Relaxed structures: Pnma CaTiO3(010) on R-3c LaAlO3(01-12)

1 cell of CaTiO3(010) on 1 of LaAlO3(01-12), with [001] along [01-1-1]; the film is strained by −0.4% and −1.7% in the plane and +0.8% along its normal. The learned potential PET-MAD placed the film on the substrate, for up to three pairs of terminations. DFT then relaxed up to 6 Å on each side of the interface, with the rest of the substrate held and the rest of the film rigid, and the same atoms of each slab alone.

The interface (10 Al, 10 Ca, 10 La, 60 O and 10 Ti atoms), relaxed in r2SCAN+rVV10:
100
Lattice="5.3394 0 0 0 5.3496 0 0 0 51.2" pbc="T T F"
O 5.307 0.325 6.548
La 5.307 2.429 6.821
O 1.272 3.896 8.341
O 3.967 3.921 8.332
Al 5.299 5.266 8.341
O 1.316 1.389 8.582
O 3.975 1.41 8.585
Al 2.634 2.71 8.665
La 2.624 0.03 10.281
O 5.309 5.194 10.312
La 5.296 2.684 10.406
O 2.642 2.849 10.434
O 3.899 1.262 12.154
O 1.229 1.413 12.154
Al 5.309 0 12.26
Al 2.639 2.675 12.26
O 4.049 3.937 12.366
O 1.38 4.087 12.366
La 2.644 0 14.15
O 5.314 0.15 14.15
O 2.644 2.524 14.15
La 5.314 2.675 14.15
O 1.239 3.937 15.933
O 3.909 4.087 15.933
Al 5.319 0 16.039
Al 2.649 2.675 16.039
O 1.39 1.262 16.145
O 4.06 1.413 16.145
La 2.654 0 17.929
La 5.324 2.675 17.929
O 2.654 2.825 17.929
O 5.324 5.199 17.929
O 3.919 1.262 19.712
O 1.249 1.413 19.712
Al 5.327 0 19.821
Al 2.659 2.68 19.794
O 4.065 3.948 19.915
O 1.395 4.095 19.933
O 2.667 2.536 21.644
O 5.313 0.127 21.747
La 5.337 2.675 21.68
La 2.673 5.341 21.798
Al 2.648 2.666 23.417
O 1.326 3.966 23.5
Al 0.008 0.009 23.647
O 4.002 3.947 23.556
O 1.305 1.434 23.692
O 3.988 1.407 23.692
La 5.249 2.663 25.329
O 0.064 5.247 25.489
O 4.009 1.522 27.146
O 3.578 4.059 27.067
Ti 5.063 5.225 27.254
Ti 2.527 2.559 27.637
O 0.947 3.73 27.633
O 1.282 1.149 27.696
Ca 5.199 2.377 29.301
Ca 2.357 5.1 29.276
O 4.689 5.339 29.345
O 2.887 2.702 29.384
O 1.322 1.039 30.936
O 0.878 3.699 30.949
Ti 5.076 5.28 31.205
Ti 2.412 2.613 31.341
O 3.977 1.477 31.579
O 3.532 4.146 31.592
Ca 2.456 0.126 33.185
O 2.016 2.499 33.185
Ca 5.045 2.801 33.185
O 0.145 5.175 33.185
O 3.972 1.482 34.802
O 3.525 4.158 34.803
Ti 2.415 2.601 35.106
Ti 5.086 5.276 35.105
O 1.304 1.042 35.409
O 0.854 3.715 35.406
O 4.686 0.027 37.026
Ca 5.125 2.4 37.027
O 2.814 2.701 37.027
Ca 2.374 5.074 37.027
O 1.305 1.043 38.645
O 0.858 3.718 38.644
Ti 2.414 2.599 38.948
Ti 5.084 5.275 38.947
O 3.975 1.484 39.251
O 3.527 4.158 39.252
Ca 2.438 0.125 40.831
O 2.038 2.513 40.847
Ca 5.067 2.798 40.83
O 0.124 5.189 40.848
O 4.015 1.541 42.53
O 3.483 4.218 42.531
Ti 2.411 2.578 42.818
Ti 5.097 5.251 42.816
O 1.346 1.007 43.028
O 0.814 3.681 43.027
Ca 4.991 2.388 44.502
Ca 2.518 5.068 44.5
O 4.778 0.045 44.693
O 2.725 2.717 44.693

The strained slab of Pnma CaTiO3(010) alone (10 Ca, 30 O and 10 Ti atoms), relaxed in r2SCAN+rVV10:
50
Lattice="5.3394 0 0 0 5.3496 0 0 0 30.72" pbc="T T F"
O 3.928 1.464 6.6
O 3.546 4.138 6.599
Ti 2.498 2.519 6.966
Ti 4.973 5.194 6.966
O 1.203 1.17 7.139
O 0.931 3.845 7.138
Ca 5.159 2.423 8.65
Ca 2.311 5.097 8.651
O 2.829 2.664 8.784
O 4.643 5.338 8.784
O 1.29 1.014 10.378
O 0.843 3.689 10.378
Ti 2.389 2.629 10.712
Ti 5.076 5.305 10.712
O 3.95 1.448 11.022
O 3.523 4.123 11.023
Ca 2.441 0.121 12.604
O 2.001 2.494 12.604
Ca 5.03 2.796 12.604
O 0.13 5.17 12.604
O 3.957 1.477 14.221
O 3.509 4.153 14.222
Ti 2.4 2.596 14.525
Ti 5.07 5.271 14.524
O 1.288 1.037 14.828
O 0.839 3.71 14.825
O 4.67 0.022 16.445
Ca 5.109 2.395 16.446
O 2.799 2.696 16.446
Ca 2.358 5.069 16.446
O 1.29 1.038 18.064
O 0.842 3.713 18.063
Ti 2.399 2.594 18.367
Ti 5.069 5.27 18.366
O 3.959 1.479 18.669
O 3.512 4.153 18.671
Ca 2.422 0.12 20.25
Ca 5.052 2.793 20.249
O 2.022 2.508 20.266
O 0.109 5.184 20.267
O 3.999 1.536 21.949
O 3.468 4.213 21.95
Ti 2.396 2.573 22.236
Ti 5.082 5.246 22.235
O 1.331 1.002 22.447
O 0.798 3.676 22.446
Ca 4.976 2.383 23.921
Ca 2.503 5.063 23.919
O 4.763 0.04 24.112
O 2.709 2.712 24.112

The interface (10 Al, 10 Ca, 10 La, 60 O and 10 Ti atoms), relaxed in r2SCAN+rVV10:
100
Lattice="5.3394 0 0 0 5.3496 0 0 0 51.84" pbc="T T F"
O 5.307 0.325 6.597
La 5.307 2.429 6.869
O 1.272 3.896 8.39
O 3.967 3.921 8.38
Al 5.299 5.266 8.389
O 1.316 1.389 8.63
O 3.975 1.41 8.633
Al 2.634 2.71 8.714
La 2.624 0.03 10.329
O 5.309 5.194 10.361
La 5.296 2.684 10.454
O 2.642 2.849 10.482
O 3.899 1.262 12.202
O 1.229 1.413 12.202
Al 5.309 0 12.308
Al 2.639 2.675 12.308
O 4.049 3.937 12.415
O 1.38 4.087 12.415
La 2.644 0 14.198
O 5.314 0.15 14.198
O 2.644 2.524 14.198
La 5.314 2.675 14.198
O 1.239 3.937 15.981
O 3.909 4.087 15.981
Al 5.319 0 16.088
Al 2.649 2.675 16.088
O 1.39 1.262 16.194
O 4.06 1.413 16.194
La 2.654 0 17.977
La 5.324 2.675 17.977
O 2.654 2.825 17.977
O 5.324 5.199 17.977
O 3.919 1.262 19.76
O 1.249 1.413 19.76
Al 2.661 2.675 19.845
Al 5.33 0.004 19.883
O 4.069 3.947 19.978
O 1.399 4.093 19.99
O 2.663 2.507 21.692
La 0.007 2.673 21.718
O 5.335 0.155 21.821
La 2.672 5.334 21.857
Al 2.683 2.658 23.457
O 3.992 3.968 23.538
O 1.341 3.951 23.555
Al 5.329 0.028 23.791
O 1.35 1.419 23.785
O 4.023 1.441 23.783
La 0.046 2.767 25.295
O 5.322 5.1 25.611
O 0.455 2.437 27.669
O 2.536 4.986 27.838
Ca 0.218 5.348 27.799
Ca 2.714 2.675 28.081
O 3.945 1.393 29.447
O 4.457 4.07 29.457
Ti 2.825 5.169 29.643
Ti 0.123 2.506 29.718
O 1.28 0.925 29.924
O 1.761 3.546 29.994
O 5.121 2.556 31.616
Ca 0.198 4.968 31.622
O 3.227 5.245 31.645
Ca 2.8 2.261 31.666
O 1.279 0.919 33.239
O 1.727 3.596 33.238
Ti 0.17 2.477 33.541
Ti 2.841 5.151 33.541
O 3.948 1.362 33.842
O 4.398 4.035 33.845
Ca 0.129 0.003 35.463
O 0.569 2.376 35.462
Ca 2.879 2.677 35.463
O 2.44 5.051 35.462
O 3.952 1.359 37.08
O 4.399 4.034 37.081
Ti 0.169 2.479 37.384
Ti 2.839 5.152 37.383
O 1.282 0.919 37.688
O 1.73 3.594 37.686
Ca 2.8 2.277 39.304
O 5.11 2.579 39.305
Ca 0.211 4.951 39.305
O 3.239 5.252 39.304
O 1.289 0.944 40.889
O 1.721 3.619 40.888
Ti 0.161 2.444 41.188
Ti 2.85 5.117 41.186
O 3.95 1.381 41.521
O 4.4 4.055 41.522
O 0.597 2.401 43.115
O 2.416 5.075 43.115
Ca 2.93 2.651 43.243
Ca 0.083 5.327 43.24
O 4.038 1.231 44.767
O 4.321 3.905 44.766
Ti 0.27 2.555 44.931
Ti 2.744 5.23 44.93
O 1.316 0.932 45.302
O 1.704 3.607 45.299

The strained slab of Pnma CaTiO3(010) alone (10 Ca, 30 O and 10 Ti atoms), relaxed in r2SCAN+rVV10:
50
Lattice="5.3394 0 0 0 5.3496 0 0 0 30.72" pbc="T T F"
O 0.518 2.352 6.599
O 2.562 5.027 6.599
Ca 0.298 0.014 6.794
Ca 2.782 2.689 6.794
O 3.94 1.394 8.265
O 4.48 4.069 8.264
Ti 0.197 2.499 8.48
Ti 2.881 5.173 8.48
O 1.273 0.85 8.77
O 1.808 3.524 8.769
O 5.163 2.554 10.441
O 3.255 5.228 10.441
Ca 2.851 2.264 10.47
Ca 0.229 4.939 10.47
O 1.762 3.585 12.049
O 1.314 0.909 12.05
Ti 0.204 2.466 12.352
Ti 2.875 5.14 12.352
O 3.983 1.352 12.653
O 4.433 4.025 12.656
O 0.604 2.366 14.273
Ca 2.914 2.667 14.274
O 2.475 5.04 14.273
Ca 0.163 5.343 14.274
O 3.987 1.349 15.891
O 4.434 4.024 15.892
Ti 0.204 2.468 16.195
Ti 2.873 5.142 16.194
O 1.316 0.909 16.499
O 1.764 3.583 16.497
Ca 2.835 2.267 18.115
O 5.145 2.568 18.116
Ca 0.246 4.941 18.116
O 3.274 5.242 18.115
O 1.323 0.933 19.7
O 1.756 3.608 19.699
Ti 0.195 2.433 19.999
Ti 2.884 5.107 19.997
O 3.985 1.37 20.332
O 4.435 4.045 20.333
O 0.632 2.391 21.926
O 2.451 5.065 21.926
Ca 2.965 2.641 22.054
Ca 0.117 5.317 22.051
O 4.072 1.22 23.578
O 4.356 3.894 23.577
Ti 0.304 2.545 23.742
Ti 2.779 5.22 23.741
O 1.351 0.922 24.113
O 1.739 3.596 24.11
